Relaxed surfaces of ScTi2B6 (P6/mmm)

Miller indices refer to the conventional cell with roughly a = 5.3 Å, c = 3.3 Å. A slab's termination, or an adsorbate's site, needn't be the most stable one. Unless it was free, the lattice is the bulk crystal's, which may come from another functional.

A (11-21) slab (30 B, 5 Sc and 10 Ti atoms), relaxed in r2SCAN:
45
Lattice="6.2565 0 0 -0.4823 6.2378 0 0 0 23.9051" pbc="T T F"
B 3.937 1.962 7.603
B 1.653 4.077 7.603
Sc 4.01 4.332 7.613
B 5.762 6.224 7.616
Ti 2.213 0.169 7.882
Ti -0.002 2.22 7.882
B 4.659 0.537 8.119
B 2.395 2.587 8.079
B 0.177 4.687 8.119
B 1.641 1.773 9.504
B 5.624 3.822 9.509
B 3.377 5.902 9.509
Ti 4 2.079 9.92
Ti 1.764 4.148 9.92
Sc 5.76 6.223 9.928
B 2.395 0.308 10.21
B 0.122 2.412 10.21
B 4.121 4.452 10.198
B 5.627 1.594 11.623
B 3.405 3.678 11.589
B 1.156 5.733 11.623
Sc 1.764 1.906 11.953
Ti 5.766 3.992 11.953
Ti 3.536 6.057 11.953
B 0.123 0.133 12.316
B 4.157 2.217 12.282
B 1.89 4.316 12.282
B 3.406 1.399 13.695
B 1.133 3.503 13.695
B 5.181 5.597 13.707
Ti 5.784 1.732 13.985
Sc 3.542 3.826 13.977
Ti 1.281 5.901 13.985
B 1.887 2.038 14.401
B 5.925 4.147 14.396
B 3.678 6.227 14.396
B 1.133 1.224 15.826
B 5.125 3.274 15.786
B 2.869 5.362 15.786
Ti 3.53 1.591 16.023
Ti 1.314 3.642 16.023
B 5.847 1.849 16.302
B 3.54 3.825 16.289
Sc 5.292 5.718 16.292
B 1.393 5.972 16.302

A (30-32) slab (60 B, 10 Sc and 20 Ti atoms), relaxed in r2SCAN:
90
Lattice="5.3016 0 0 0 13.5516 0 0 0 25.0512" pbc="T T F"
Sc 0 11.131 7.332
Ti 0 2.109 7.591
B 0.798 4.348 7.611
B 4.504 4.348 7.611
Ti 0 6.624 7.589
B 0.824 8.883 7.603
B 4.478 8.883 7.603
B 0.83 13.525 7.593
B 4.471 13.525 7.593
Sc 2.651 5.532 8.472
B 1.75 7.817 8.535
B 3.552 7.817 8.535
B 1.78 12.357 8.514
B 3.522 12.357 8.514
Ti 2.651 1.025 8.58
B 1.768 3.274 8.55
B 3.534 3.274 8.55
Ti 2.651 10.025 8.574
B 0.893 2.284 9.724
B 4.409 2.284 9.724
B 0.869 6.766 9.721
B 4.433 6.766 9.721
B 0.887 11.289 9.67
B 4.414 11.289 9.67
Ti 0 4.505 9.797
Ti 0 9.03 9.78
Sc 0 13.534 9.787
B 1.789 1.218 10.836
B 3.513 1.218 10.836
Ti 2.651 3.479 10.834
B 1.766 5.71 10.831
B 3.536 5.71 10.831
Sc 2.651 7.991 10.812
B 1.759 10.262 10.784
B 3.543 10.262 10.784
Ti 2.651 12.512 10.813
B 0.894 0.178 11.985
B 4.408 0.178 11.985
Sc 0 2.435 11.995
B 0.894 4.715 11.968
B 4.408 4.715 11.968
Ti 0 6.955 11.982
B 0.868 9.219 11.953
B 4.434 9.219 11.953
Ti 0 11.475 11.963
Ti 2.651 1.409 13.089
B 1.783 3.665 13.098
B 3.518 3.665 13.098
Ti 2.651 5.929 13.069
B 1.757 8.168 13.084
B 3.544 8.168 13.084
Sc 2.651 10.449 13.057
B 1.757 12.705 13.066
B 3.544 12.705 13.066
Ti 0 0.372 14.238
Sc 0 4.892 14.239
B 0.885 7.174 14.22
B 4.417 7.174 14.22
Ti 0 9.404 14.217
B 0.862 11.666 14.215
B 4.439 11.666 14.215
B 0.892 2.622 14.267
B 4.409 2.622 14.267
Ti 2.651 3.854 15.271
B 1.782 6.117 15.331
B 3.52 6.117 15.331
Ti 2.651 8.378 15.254
B 1.758 10.599 15.328
B 3.543 10.599 15.328
Sc 2.651 12.902 15.264
B 1.764 1.595 15.381
B 3.538 1.595 15.381
B 0.871 0.526 16.537
B 4.431 0.526 16.537
Ti 0 2.858 16.477
B 0.901 5.067 16.516
B 4.401 5.067 16.516
B 0.883 9.61 16.501
B 4.419 9.61 16.501
Ti 0 11.858 16.471
Sc 0 7.351 16.579
B 1.827 4 17.448
B 3.475 4 17.448
B 1.853 8.535 17.44
B 3.449 8.535 17.44
Ti 2.651 6.26 17.462
Ti 2.651 10.775 17.46
B 1.821 12.91 17.458
B 3.481 12.91 17.458
Sc 2.651 1.752 17.72

A (10-11) slab (48 B, 8 Sc and 16 Ti atoms), relaxed in r2SCAN:
72
Lattice="6.2565 0 0 1.7639 9.6045 0 0 0 25.6657" pbc="T T F"
Sc 0.072 0.033 7.415
B 2.445 0.223 8.016
B 1.735 1.733 8.02
B 6.508 5.036 8.074
B 5.8 6.563 8.072
Ti 3.952 1.882 8.47
Ti 1.742 6.629 8.456
B 6.387 2.053 8.697
B 3.425 8.387 8.69
B 5.671 3.636 8.772
B 4.182 6.828 8.769
Ti 1.751 3.752 9.219
Ti 5.766 8.542 9.227
B 5.611 0.682 9.633
B 4.129 3.878 9.619
B 3.385 5.491 9.626
B 1.882 8.674 9.64
Sc 1.728 0.81 10.187
Sc 5.739 5.608 10.191
B 4.165 0.961 10.581
B 3.408 2.583 10.579
B 1.928 5.763 10.58
B 7.421 7.387 10.582
Ti 5.776 2.705 11.024
Ti 3.528 7.503 11.019
B 1.887 2.856 11.481
B 1.158 4.419 11.483
B 5.897 7.659 11.487
B 5.162 9.222 11.485
Ti 3.525 4.577 11.929
Ti 7.528 9.371 11.938
B 1.133 1.517 12.396
B 5.9 4.697 12.397
B 5.14 6.318 12.399
B 3.652 9.503 12.398
Sc 3.525 1.649 12.831
Sc 1.284 6.453 12.834
B 5.926 1.785 13.266
B 5.166 3.405 13.269
B 3.677 6.585 13.27
B 2.921 8.204 13.268
Ti 1.284 3.525 13.737
Ti 5.302 8.336 13.728
B 5.169 0.444 14.179
B 3.652 3.683 14.183
B 2.922 5.247 14.185
B 7.668 8.485 14.18
Ti 1.282 0.6 14.646
Ti 5.29 5.398 14.641
B 3.645 0.715 15.083
B 2.882 2.34 15.086
B 1.402 5.519 15.087
B 6.901 7.142 15.085
Sc 5.327 2.494 15.474
Sc 3.081 7.292 15.478
B 1.425 2.612 16.04
B 6.937 4.225 16.046
B 5.455 7.421 16.033
B 4.692 9.033 16.026
Ti 3.059 4.351 16.446
Ti 7.064 9.165 16.439
B 0.627 1.275 16.897
B 5.395 4.467 16.894
B 4.679 6.05 16.969
B 3.148 9.32 16.975
Ti 3.068 1.474 17.209
Ti 7.114 6.221 17.196
B 5.266 1.539 17.594
B 4.558 3.067 17.591
B 3.075 6.37 17.646
B 2.365 7.88 17.65
Sc 4.737 8.069 18.251

A (0001) slab (48 B, 8 Sc and 16 Ti atoms), relaxed in r2SCAN:
72
Lattice="5.3016 0 0 0 9.1827 0 0 0 28.1882" pbc="T T F"
Sc 0 0.028 7.448
Ti 0 6.162 7.681
Ti 2.651 7.622 7.677
B 1.784 0.022 9.082
B 3.518 0.022 9.082
B 0.89 1.561 9.13
B 4.412 1.561 9.13
B 1.773 3.035 9.142
B 3.529 3.035 9.142
B 0.861 4.573 9.099
B 4.441 4.573 9.099
B 1.759 6.11 9.088
B 3.543 6.11 9.088
B 0.887 7.652 9.136
B 4.415 7.652 9.136
Sc 2.651 4.573 10.742
Sc 0 0.021 10.771
Ti 2.651 1.528 10.78
Ti 0 3.058 10.773
Ti 0 6.114 10.789
Ti 2.651 7.647 10.773
B 1.785 0 12.432
B 3.517 0 12.432
B 0.893 1.546 12.438
B 4.408 1.546 12.438
B 1.758 3.046 12.426
B 3.543 3.046 12.426
B 0.866 4.589 12.431
B 4.435 4.589 12.431
B 1.76 6.135 12.432
B 3.541 6.135 12.432
B 0.891 7.636 12.442
B 4.41 7.636 12.442
Sc 0 -0.001 14.095
Ti 2.651 1.531 14.106
Ti 0 3.057 14.105
Sc 2.651 4.591 14.093
Ti 0 6.122 14.082
Ti 2.651 7.648 14.083
B 1.76 3.045 15.746
B 3.542 3.045 15.746
B 1.757 6.138 15.75
B 3.544 6.138 15.75
B 0.891 1.544 15.757
B 4.411 1.544 15.757
B 0.866 4.591 15.756
B 4.436 4.591 15.756
B 0.892 7.637 15.762
B 4.409 7.637 15.762
B 1.784 9.181 15.757
B 3.517 9.181 15.757
Ti 2.651 1.522 17.399
Ti 0 3.055 17.415
Sc 2.651 4.613 17.417
Ti 0 6.12 17.408
Ti 2.651 7.65 17.415
Sc 0 9.165 17.446
B 0.878 7.626 19.046
B 4.423 7.626 19.046
B 0.892 1.518 19.1
B 4.409 1.518 19.1
B 1.764 3.061 19.053
B 3.538 3.061 19.053
B 0.867 4.613 19.106
B 4.435 4.613 19.106
B 1.761 6.152 19.059
B 3.541 6.152 19.059
B 1.79 9.164 19.089
B 3.511 9.164 19.089
Ti 2.651 1.57 20.507
Ti 0 3.03 20.511
Sc 2.651 4.62 20.74
